Relaxed crystal structures

Lu2Ni2O7 (Fd-3m), relaxed in r2SCAN:
{"group": "Fd-3m", "origin": 2, "cell": {"a": 9.691}, "sites": [["Lu", "16c", 0, 0, 0], ["Ni", "16d", 0.5, 0.5, 0.5], ["O", "8a", 0.125, 0.125, 0.125], ["O", "48f", 0.4193, 0.125, 0.125]]}

Y2Ni2O7 (Fd-3m), relaxed in PBEsol:
{"group": "Fd-3m", "origin": 2, "cell": {"a": 9.775}, "sites": [["Y", "16c", 0, 0, 0], ["Ni", "16d", 0.5, 0.5, 0.5], ["O", "8a", 0.125, 0.125, 0.125], ["O", "48f", 0.4206, 0.125, 0.125]]}
